Relaxed crystal structures

Nb2Cu2B (R-3m), relaxed in r2SCAN:
{"group": "R-3m", "cell": {"a": 3.183, "c": 24.279}, "sites": [["Nb", "6c", 0, 0, 0.3858], ["Cu", "6c", 0, 0, 0.1987], ["B", "3a", 0, 0, 0]]}

Nb2Cu2B (Cmcm), relaxed in r2SCAN:
{"group": "Cmcm", "cell": {"a": 3.239, "b": 25.758, "c": 3.132}, "sites": [["B", "4c", 0, 0.9806, 0.25], ["Nb", "4c", 0, 0.55, 0.25], ["Nb", "4c", 0, 0.8791, 0.25], ["Cu", "4c", 0, 0.6782, 0.25], ["Cu", "4c", 0, 0.7741, 0.25]]}

Nb2Cu2B (P4/mbm), relaxed in r2SCAN:
{"group": "P4/mbm", "cell": {"a": 6.01, "c": 7.211}, "sites": [["Nb", "8k", 0.1816, 0.6816, 0.2205], ["B", "4g", 0.3946, 0.8946, 0], ["Cu", "2a", 0, 0, 0], ["Cu", "2b", 0, 0, 0.5], ["Cu", "4h", 0.3667, 0.8667, 0.5]]}

Nb2Cu2B (P21/m), relaxed in r2SCAN:
{"group": "P2_1/m", "cell": {"a": 6.286, "b": 3.299, "c": 49.994, "beta": 93.19}, "sites": [["Nb", "2e", 0.1331, 0.25, 0.0183], ["Nb", "2e", 0.633, 0.25, 0.0183], ["Nb", "2e", 0.4057, 0.25, 0.0694], ["Nb", "2e", 0.9057, 0.25, 0.0694], ["Nb", "2e", 0.172, 0.75, 0.106], ["Nb", "2e", 0.6719, 0.75, 0.106], ["Nb", "2e", 0.4446, 0.75, 0.1575], ["Nb", "2e", 0.9447, 0.75, 0.1575], ["Nb", "2e", 0.211, 0.25, 0.1935], ["Nb", "2e", 0.7108, 0.25, 0.1934], ["Nb", "2e", 0.4759, 0.75, 0.2271], ["Nb", "2e", 0.9814, 0.75, 0.2271], ["Nb", "2e", 0.2461, 0.25, 0.2626], ["Nb", "2e", 0.7557, 0.25, 0.259], ["Nb", "2e", 0.5431, 0.75, 0.2904], ["Nb", "2e", 0.008, 0.75, 0.2991], ["B", "2e", 0.3899, 0.75, 0.0337], ["B", "2e", 0.8899, 0.75, 0.0337], ["B", "2e", 0.1489, 0.75, 0.054], ["B", "2e", 0.6488, 0.75, 0.054], ["B", "2e", 0.4287, 0.25, 0.1214], ["B", "2e", 0.9287, 0.25, 0.1214], ["B", "2e", 0.1877, 0.25, 0.1416], ["B", "2e", 0.6878, 0.25, 0.1416], ["Cu", "2e", 0.3103, 0.25, 0.3223], ["Cu", "2e", 0.6058, 0.75, 0.3397], ["Cu", "2e", 0.9062, 0.25, 0.3418], ["Cu", "2e", 0.2003, 0.75, 0.3557], ["Cu", "2e", 0.5001, 0.25, 0.3707], ["Cu", "2e", 0.8267, 0.75, 0.3804], ["Cu", "2e", 0.1192, 0.25, 0.391], ["Cu", "2e", 0.4174, 0.75, 0.4038], ["Cu", "2e", 0.7265, 0.25, 0.4144], ["Cu", "2e", 1.031, 0.75, 0.4257], ["Cu", "2e", 0.3314, 0.25, 0.4376], ["Cu", "2e", 0.6361, 0.75, 0.4487], ["Cu", "2e", 0.9391, 0.25, 0.4599], ["Cu", "2e", 0.2415, 0.75, 0.4717], ["Cu", "2e", 0.5452, 0.25, 0.4829], ["Cu", "2e", 0.8489, 0.75, 0.4942]]}

Nb2Cu2B (Cm), relaxed in r2SCAN:
{"group": "Cm", "cell": {"a": 100.922, "b": 3.304, "c": 6.186, "beta": 90.03}, "sites": [["Nb", "2a", 0, 0, 0.5], ["Nb", "2a", 0.0308, 0, 0.0031], ["Nb", "2a", 0.0615, 0, 0.5031], ["Nb", "2a", 0.0923, 0, 0.0036], ["Nb", "2a", 0.123, 0, 0.5038], ["Nb", "2a", 0.1538, 0, 0.004], ["Nb", "2a", 0.1844, 0, 0.5046], ["Nb", "2a", 0.216, 0, 0.0081], ["Nb", "2a", 0.5114, 0, 0.8256], ["Nb", "2a", 0.4883, 0, 0.1728], ["Nb", "2a", 0.5418, 0, 0.6812], ["Nb", "2a", 0.5197, 0, 0.3244], ["Nb", "2a", 0.5725, 0, 0.8248], ["Nb", "2a", 0.5505, 0, 0.1819], ["Nb", "2a", 0.6032, 0, 0.6821], ["Nb", "2a", 0.5813, 0, 0.3249], ["Nb", "2a", 0.634, 0, 0.8254], ["Nb", "2a", 0.612, 0, 0.1822], ["Nb", "2a", 0.6647, 0, 0.6829], ["Nb", "2a", 0.6428, 0, 0.3253], ["Nb", "2a", 0.6955, 0, 0.8288], ["Nb", "2a", 0.6736, 0, 0.1829], ["Nb", "2a", 0.725, 0, 0.6735], ["Nb", "2a", 0.7041, 0, 0.3229], ["Nb", "2a", 0.7347, 0, 0.2196], ["Nb", "2a", 0.4821, 0, 0.686], ["Nb", "2a", 0.2459, 0, 0.5173], ["Nb", "2a", 0.7513, 0, 0.8511], ["Nb", "2a", 0.9686, 0, 0.9362], ["Nb", "2a", 0.9665, 0, 0.4346], ["Nb", "2a", 0.4535, 0, 0.1759], ["Nb", "2a", 0.4477, 0, 0.7262], ["B", "2a", 0.0061, 0, 0.111], ["B", "2a", 0.9939, 0, 0.8983], ["B", "2a", 0.0372, 0, 0.3977], ["B", "2a", 0.0243, 0, 0.6079], ["B", "2a", 0.068, 0, 0.1085], ["B", "2a", 0.0551, 0, 0.8978], ["B", "2a", 0.0987, 0, 0.3981], ["B", "2a", 0.0858, 0, 0.6089], ["B", "2a", 0.1295, 0, 0.1093], ["B", "2a", 0.1165, 0, 0.8983], ["B", "2a", 0.1602, 0, 0.3986], ["B", "2a", 0.1473, 0, 0.6093], ["B", "2a", 0.1911, 0, 0.1092], ["B", "2a", 0.1781, 0, 0.8989], ["B", "2a", 0.2215, 0, 0.4036], ["B", "2a", 0.2084, 0, 0.6111], ["Cu", "2a", 0.2599, 0, 0.1509], ["Cu", "2a", 0.7664, 0, 0.4428], ["Cu", "2a", 0.2718, 0, 0.7447], ["Cu", "2a", 0.7773, 0, 0.0425], ["Cu", "2a", 0.2833, 0, 0.3384], ["Cu", "2a", 0.789, 0, 0.6384], ["Cu", "2a", 0.2945, 0, 0.9381], ["Cu", "2a", 0.8003, 0, 0.2369], ["Cu", "2a", 0.306, 0, 0.5349], ["Cu", "2a", 0.8115, 0, 0.8351], ["Cu", "2a", 0.3173, 0, 0.1336], ["Cu", "2a", 0.823, 0, 0.4325], ["Cu", "2a", 0.3285, 0, 0.7316], ["Cu", "2a", 0.8343, 0, 0.0298], ["Cu", "2a", 0.34, 0, 0.3285], ["Cu", "2a", 0.8456, 0, 0.6274], ["Cu", "2a", 0.3513, 0, 0.9253], ["Cu", "2a", 0.857, 0, 0.2237], ["Cu", "2a", 0.3626, 0, 0.5227], ["Cu", "2a", 0.8684, 0, 0.8212], ["Cu", "2a", 0.374, 0, 0.1195], ["Cu", "2a", 0.8796, 0, 0.4189], ["Cu", "2a", 0.3854, 0, 0.716], ["Cu", "2a", 0.891, 0, 0.0165], ["Cu", "2a", 0.3966, 0, 0.3172], ["Cu", "2a", 0.9026, 0, 0.6131], ["Cu", "2a", 0.4079, 0, 0.9067], ["Cu", "2a", 0.9132, 0, 0.2206], ["Cu", "2a", 0.4201, 0, 0.5154], ["Cu", "2a", 0.9261, 0, 0.8072], ["Cu", "2a", 0.4289, 0, 0.1052], ["Cu", "2a", 0.9372, 0, 0.4131]]}

NbCu2 (I4/mmm), relaxed in r2SCAN:
{"group": "I4/mmm", "cell": {"a": 2.72, "c": 11.094}, "sites": [["Nb", "2a", 0, 0, 0], ["Cu", "4e", 0, 0, 0.3212]]}

Nb2Cu2B (P4/m), relaxed in r2SCAN:
{"group": "P4/m", "cell": {"a": 6.231, "c": 26.81}, "sites": [["Nb", "4j", 0.1789, 0.6791, 0], ["Nb", "8l", 0.1782, 0.6788, 0.1223], ["Nb", "8l", 0.1772, 0.6824, 0.2436], ["Nb", "2g", 0, 0, 0.0615], ["Nb", "2g", 0, 0, 0.1853], ["Nb", "2g", 0, 0, 0.3153], ["Nb", "2h", 0.5, 0.5, 0.0613], ["Nb", "2h", 0.5, 0.5, 0.1844], ["Nb", "2h", 0.5, 0.5, 0.2992], ["B", "8l", 0.3945, 0.8943, 0.0613], ["B", "8l", 0.3954, 0.8939, 0.1842], ["Cu", "8l", 0.3831, 0.8561, 0.3283], ["Cu", "8l", 0.3003, 0.1282, 0.3893], ["Cu", "8l", 0.4094, 0.7984, 0.449], ["Cu", "4k", 0.2826, 0.0928, 0.5], ["Cu", "2g", 0, 0, 0.4395], ["Cu", "2h", 0.5, 0.5, 0.394]]}

Nb2Cu2B (C2/m), relaxed in r2SCAN:
{"group": "C2/m", "cell": {"a": 100.696, "b": 3.32, "c": 6.175, "beta": 89.64}, "sites": [["Nb", "2a", 0, 0, 0], ["Nb", "2c", 0, 0, 0.5], ["Nb", "4i", 0.0324, 0, 0.5581], ["Nb", "4i", 0.0633, 0, 0.0573], ["Nb", "4i", 0.094, 0, 0.5538], ["Nb", "4i", 0.1256, 0, 0.0552], ["Nb", "4i", 0.1544, 0, 0.5831], ["Nb", "4i", 0.5144, 0, 0.7503], ["Nb", "4i", 0.521, 0, 0.232], ["Nb", "4i", 0.5439, 0, 0.8815], ["Nb", "4i", 0.5522, 0, 0.3799], ["Nb", "4i", 0.5743, 0, 0.7342], ["Nb", "4i", 0.5831, 0, 0.2339], ["Nb", "4i", 0.605, 0, 0.8771], ["Nb", "4i", 0.6138, 0, 0.3698], ["Nb", "4i", 0.6344, 0, 0.7219], ["Nb", "4i", 0.6449, 0, 0.2571], ["B", "4i", 0.0261, 0, 0.958], ["B", "4i", 0.0385, 0, 0.1677], ["B", "4i", 0.0568, 0, 0.663], ["B", "4i", 0.0696, 0, 0.4512], ["B", "4i", 0.0877, 0, 0.9493], ["B", "4i", 0.1006, 0, 0.1582], ["B", "4i", 0.118, 0, 0.6567], ["B", "4i", 0.1313, 0, 0.4486], ["Cu", "4i", 0.6617, 0, 0.8941], ["Cu", "4i", 0.1672, 0, 0.1772], ["Cu", "4i", 0.6738, 0, 0.466], ["Cu", "4i", 0.1792, 0, 0.7737], ["Cu", "4i", 0.6846, 0, 0.0695], ["Cu", "4i", 0.1907, 0, 0.365], ["Cu", "4i", 0.696, 0, 0.6658], ["Cu", "4i", 0.2019, 0, 0.9658], ["Cu", "4i", 0.7075, 0, 0.2616], ["Cu", "4i", 0.2131, 0, 0.5623], ["Cu", "4i", 0.7188, 0, 0.8591], ["Cu", "4i", 0.2246, 0, 0.1586], ["Cu", "4i", 0.7301, 0, 0.4567], ["Cu", "4i", 0.2359, 0, 0.7551], ["Cu", "4i", 0.7415, 0, 0.0523], ["Cu", "4i", 0.2472, 0, 0.3517]]}

Nb2Cu2B (Pm), relaxed in r2SCAN:
{"group": "Pm", "cell": {"a": 44.142, "b": 3.305, "c": 6.19, "beta": 92.56}, "sites": [["Nb", "1a", 0, 0, 0.5], ["Nb", "1a", 0.0704, 0, 0.0225], ["Nb", "1a", 0.9296, 0, 0.9776], ["Nb", "1a", 0.1405, 0, 0.5453], ["Nb", "1a", 0.8595, 0, 0.455], ["Nb", "1a", 0.2126, 0, 0.0708], ["Nb", "1a", 0.7872, 0, 0.929], ["Nb", "1a", 0.2815, 0, 0.6035], ["Nb", "1a", 0.7187, 0, 0.3996], ["Nb", "1a", 0.3168, 0, 0.2689], ["Nb", "1b", 0.0251, 0.5, 0.8295], ["Nb", "1b", 0.9749, 0.5, 0.1704], ["Nb", "1b", 0.0453, 0.5, 0.3358], ["Nb", "1b", 0.9547, 0.5, 0.6642], ["Nb", "1b", 0.0954, 0.5, 0.7091], ["Nb", "1b", 0.9046, 0.5, 0.2909], ["Nb", "1b", 0.1157, 0.5, 0.2154], ["Nb", "1b", 0.8843, 0.5, 0.7845], ["Nb", "1b", 0.1658, 0.5, 0.8772], ["Nb", "1b", 0.8343, 0.5, 0.1229], ["Nb", "1b", 0.1854, 0.5, 0.3783], ["Nb", "1b", 0.8145, 0.5, 0.6224], ["Nb", "1b", 0.2336, 0.5, 0.7447], ["Nb", "1b", 0.7665, 0.5, 0.2573], ["Nb", "1b", 0.2553, 0.5, 0.2907], ["Nb", "1b", 0.7445, 0.5, 0.7048], ["Nb", "1b", 0.2963, 0.5, 0.9532], ["Nb", "1b", 0.7065, 0.5, 0.0616], ["B", "1a", 0.0148, 0, 0.1101], ["B", "1a", 0.9852, 0, 0.8898], ["B", "1a", 0.0555, 0, 0.623], ["B", "1a", 0.9445, 0, 0.377], ["B", "1a", 0.0851, 0, 0.4218], ["B", "1a", 0.9149, 0, 0.5784], ["B", "1a", 0.126, 0, 0.9351], ["B", "1a", 0.874, 0, 0.0652], ["B", "1a", 0.1557, 0, 0.1546], ["B", "1a", 0.8442, 0, 0.8456], ["B", "1a", 0.1956, 0, 0.6692], ["B", "1a", 0.8046, 0, 0.3314], ["B", "1a", 0.2254, 0, 0.471], ["B", "1a", 0.7747, 0, 0.5297], ["Cu", "1b", 0.3341, 0.5, 0.59], ["Cu", "1a", 0.3459, 0, 0.8806], ["Cu", "1b", 0.3617, 0.5, 0.1782], ["Cu", "1a", 0.3738, 0, 0.4869], ["Cu", "1b", 0.3865, 0.5, 0.7891], ["Cu", "1a", 0.4003, 0, 0.0878], ["Cu", "1b", 0.4127, 0.5, 0.3945], ["Cu", "1a", 0.4257, 0, 0.699], ["Cu", "1b", 0.439, 0.5, 0.9999], ["Cu", "1a", 0.4516, 0, 0.3048], ["Cu", "1b", 0.4646, 0.5, 0.6077], ["Cu", "1a", 0.4779, 0, 0.9107], ["Cu", "1b", 0.4906, 0.5, 0.2142], ["Cu", "1a", 0.5035, 0, 0.5172], ["Cu", "1b", 0.5167, 0.5, 0.8195], ["Cu", "1a", 0.5297, 0, 0.1227], ["Cu", "1b", 0.5424, 0.5, 0.4259], ["Cu", "1a", 0.5556, 0, 0.729], ["Cu", "1b", 0.5687, 0.5, 0.032], ["Cu", "1a", 0.5814, 0, 0.3361], ["Cu", "1b", 0.5944, 0.5, 0.6387], ["Cu", "1a", 0.6076, 0, 0.9421], ["Cu", "1b", 0.6202, 0.5, 0.2457], ["Cu", "1a", 0.6332, 0, 0.5503], ["Cu", "1b", 0.6469, 0.5, 0.851], ["Cu", "1a", 0.6595, 0, 0.1527], ["Cu", "1b", 0.6719, 0.5, 0.4587], ["Cu", "1a", 0.6867, 0, 0.7556]]}

Nb2Cu2B (C2/c), relaxed in r2SCAN:
{"group": "C2/c", "cell": {"a": 6.306, "b": 101.51, "c": 4.495, "beta": 133.81}, "sites": [["Nb", "4e", 0, 0.0343, 0.25], ["Nb", "4e", 0, 0.4477, 0.25], ["Nb", "4e", 0, 0.5343, 0.25], ["Nb", "4e", 0, 0.9477, 0.25], ["Nb", "8f", 0.2342, 0.1452, 0.7333], ["Nb", "8f", 0.2471, 0.3712, 0.7474], ["Nb", "8f", 0.25, 0.009, 0.25], ["Nb", "8f", 0.2499, 0.0778, 0.7499], ["Nb", "8f", 0.2504, 0.0955, 0.2503], ["Nb", "8f", 0.2491, 0.1123, 0.7489], ["Cu", "8f", 0.1587, 0.2201, 0.6587], ["Cu", "8f", 0.158, 0.2441, 0.6577], ["Cu", "8f", 0.1583, 0.2681, 0.6584], ["Cu", "8f", 0.16, 0.292, 0.6601], ["Cu", "8f", 0.1622, 0.1961, 0.6625], ["Cu", "8f", 0.1684, 0.316, 0.6686], ["Cu", "8f", 0.1819, 0.172, 0.6829], ["Cu", "8f", 0.2043, 0.3399, 0.7067], ["B", "4e", 0, 0.06, 0.25], ["B", "4e", 0, 0.4733, 0.25], ["B", "4e", 0, 0.56, 0.25], ["B", "4e", 0, 0.9733, 0.25], ["B", "8f", 0.25, 0.0167, 0.75], ["B", "8f", 0.25, 0.0699, 0.2501]]}

Nb2Cu2B (P-1), relaxed in r2SCAN:
{"group": "P-1", "cell": {"a": 4.615, "b": 4.573, "c": 48.705, "alpha": 87.66, "beta": 88.59, "gamma": 91.78}, "sites": [["Nb", "2i", 0.9949, 0.2417, 0.0187], ["Nb", "2i", 0.4949, 0.7417, 0.0187], ["Nb", "2i", 0.2306, 0.4685, 0.071], ["Nb", "2i", 0.7306, 0.9685, 0.071], ["Nb", "2i", 0.2203, 0.9519, 0.1084], ["Nb", "2i", 0.7203, 0.4519, 0.1084], ["Nb", "2i", 0.956, 0.6785, 0.161], ["Nb", "2i", 0.4561, 0.1784, 0.161], ["Nb", "2i", 0.9454, 0.1631, 0.1976], ["Nb", "2i", 0.4448, 0.6617, 0.1976], ["Nb", "2i", 0.9336, 0.6487, 0.2322], ["Nb", "2i", 0.4341, 0.1451, 0.2322], ["Nb", "2i", 0.9238, 0.1371, 0.2663], ["Nb", "2i", 0.4229, 0.6248, 0.2663], ["Nb", "2i", 0.9135, 0.6481, 0.2993], ["Nb", "2i", 0.4179, 0.0826, 0.2998], ["B", "2i", 0.9906, 0.7348, 0.0343], ["B", "2i", 0.4906, 0.2347, 0.0343], ["B", "2i", 0.2348, 0.9754, 0.0554], ["B", "2i", 0.7348, 0.4754, 0.0554], ["B", "2i", 0.2161, 0.4449, 0.124], ["B", "2i", 0.7161, 0.9449, 0.124], ["B", "2i", 0.9603, 0.1856, 0.145], ["B", "2i", 0.4603, 0.6857, 0.145], ["Cu", "2i", 0.914, 0.1805, 0.3296], ["Cu", "2i", 0.4117, 0.523, 0.3308], ["Cu", "2i", 0.9645, 0.7142, 0.3536], ["Cu", "2i", 0.4717, 0.9729, 0.3549], ["Cu", "2i", 0.0766, 0.2312, 0.3761], ["Cu", "2i", 0.5827, 0.4336, 0.3779], ["Cu", "2i", 0.1996, 0.7249, 0.3986], ["Cu", "2i", 0.707, 0.9123, 0.4003], ["Cu", "2i", 0.3203, 0.2091, 0.4207], ["Cu", "2i", 0.8289, 0.3975, 0.4223], ["Cu", "2i", 0.4431, 0.6934, 0.4434], ["Cu", "2i", 0.9514, 0.882, 0.445], ["Cu", "2i", 0.563, 0.1789, 0.4654], ["Cu", "2i", 0.0711, 0.3671, 0.4671], ["Cu", "2i", 0.686, 0.6634, 0.4881], ["Cu", "2i", 0.1944, 0.8518, 0.4898]]}
